Relaxed structures from a DFT study of gaseous AsOI; name: iodooxoarsenic

They can include metastable forms and fragments. An ion may have rearranged or come apart. Learned potentials proposed many of the starting structures.

The neutral form of AsOI (1 As, 1 I and 1 O atoms, singlet), relaxed in ωB97X-D3(BJ):
3
pbc="F F F"
As -0.273 0.017 -0.816
O 0.954 -1.003 -0.673
I -0.681 0.985 1.489

The cation of AsOI (1 As, 1 I and 1 O atoms, charge +1, doublet), relaxed in ωB97X-D3(BJ):
3
pbc="F F F"
As 0.927 -0.259 -0.342
O 0.853 1.173 0.309
I -1.78 -0.915 0.033

The anion of AsOI (1 As, 1 I and 1 O atoms, charge -1, doublet), relaxed in ωB97X-D3(BJ):
3
pbc="F F F"
As -0.378 0.12 -0.834
O 0.849 -0.974 -0.971
I -0.471 0.854 1.804
